Relaxed structures: Ge/Zn0.5Cd0.5S on GaAs(110)

Each layer is strained to the substrate's lattice, and an alloy is one quasirandom cell.

A superlattice of the two layers (Cd16Ge64S32Zn16), relaxed in r2SCAN:
128
Lattice="7.9917 0 0 0 11.302 0 0 0 31.7606" pbc="T T T"
Ge 1.998 4.295 0.948
Ge 1.987 10.031 1.035
Ge 5.995 10.075 1.012
Ge 0.015 0.142 1.134
Ge 3.971 0.139 1.113
Ge 5.984 4.383 1.059
Ge 0.019 5.72 1.071
Ge 3.966 5.73 1.121
Ge 0.002 1.672 3.044
Ge 3.989 1.662 3.034
Ge 0.002 7.315 2.968
Ge 3.987 7.314 3.006
Ge 5.989 8.73 3.043
Ge 1.998 3.074 3.055
Ge 5.99 3.065 3.09
Ge 1.995 8.724 3.078
Ge 3.998 0.215 5.014
Ge 7.988 0.217 5.02
Ge 1.998 4.483 5.043
Ge 4 5.888 5.01
Ge 7.987 5.887 4.982
Ge 5.993 4.472 5.072
Ge 1.996 10.114 5.076
Ge 5.994 10.101 5.06
Ge 0.002 1.642 7.011
Ge 3.998 1.646 7
Ge 1.998 3.059 7.033
Ge 0.002 7.285 7.001
Ge 3.998 7.291 7.017
Ge 5.997 3.055 7.058
Ge 1.998 8.697 7.062
Ge 5.998 8.697 7.054
Ge 0.007 0.227 9.006
Ge 3.998 0.225 8.987
Ge 2.002 4.458 9.042
Ge 0.005 5.872 9.003
Ge 3.999 5.871 9.01
Ge 5.998 10.121 9.038
Ge 5.998 4.461 9.055
Ge 2.003 10.115 9.053
Ge 0.007 1.63 11.003
Ge 4 1.621 10.983
Ge 2.007 3.039 11.042
Ge 5.996 3.035 11.047
Ge 0.005 7.298 10.991
Ge 4.002 7.285 11.002
Ge 5.996 8.703 11.032
Ge 2.008 8.701 11.056
Ge 0.005 0.235 13.002
Ge 4.003 0.23 12.983
Ge 1.998 4.491 13.026
Ge 6.005 4.478 13.031
Ge 0.002 5.893 12.983
Ge 4.005 5.895 13.007
Ge 6.003 10.114 13.037
Ge 2.001 10.116 13.069
Ge 1.982 2.947 14.936
Ge 6.018 8.55 14.94
Ge 3.998 1.587 14.994
Ge 6.025 2.943 14.951
Ge 1.982 8.538 14.974
Ge 0.016 1.498 15.082
Ge 0 7.109 15.092
Ge 4.005 7.15 15.098
Zn 0.027 5.545 16.939
Zn 3.974 5.541 16.892
S 6.108 9.794 16.922
Zn 0.03 11.233 16.908
Cd 3.952 11.234 16.917
S 2 4.14 16.979
S 5.998 4.175 16.971
S 1.877 9.684 17.04
S 0.002 1.349 18.803
Zn 6.03 2.675 18.82
S 3.998 1.492 18.945
Zn 1.964 2.666 18.875
S 3.878 6.823 18.851
Cd 6.04 8.13 18.861
Zn 1.963 8.151 18.86
S 0.13 6.699 18.993
S 6.113 4.02 20.724
S 1.99 9.554 20.722
S 5.992 9.686 20.847
S 1.864 3.881 20.895
Zn 0.038 5.331 20.893
Cd 3.944 5.321 20.883
Cd 0.04 11.168 20.854
Cd 3.946 11.152 20.861
S 3.877 1.337 22.892
Zn 1.964 2.653 22.904
Cd 6.036 2.659 22.865
S 0.001 6.575 22.875
Cd 1.953 8.192 22.856
Cd 6.043 8.189 22.871
S 0.127 1.212 22.988
S 3.997 6.712 22.986
S 1.997 4.025 24.822
S 6.111 9.81 24.812
S 5.989 4.144 24.921
Zn 0.033 5.348 24.874
Zn 3.958 5.362 24.875
S 1.862 9.668 24.918
Zn 0.031 11.144 24.878
Cd 3.946 11.124 24.919
S 0.001 1.344 26.677
Zn 1.964 2.666 26.739
Zn 6.029 2.672 26.729
S 3.87 6.822 26.69
Cd 6.039 8.141 26.72
Zn 1.956 8.168 26.716
S 3.996 1.473 26.843
S 0.129 6.691 26.804
S 6.108 4.017 28.614
S 1.99 9.548 28.575
S 1.873 3.877 28.749
Zn 0.036 5.32 28.732
Cd 3.947 5.329 28.747
S 5.989 9.68 28.706
Cd 0.037 11.137 28.721
Cd 3.945 11.125 28.771
S 0.002 6.706 30.682
S 0.108 1.283 30.85
S 3.873 1.318 30.849
Zn 1.969 2.768 30.84
Cd 6.005 2.797 30.841
S 3.994 6.821 30.827
Cd 1.951 8.394 30.838
Cd 6.042 8.376 30.877
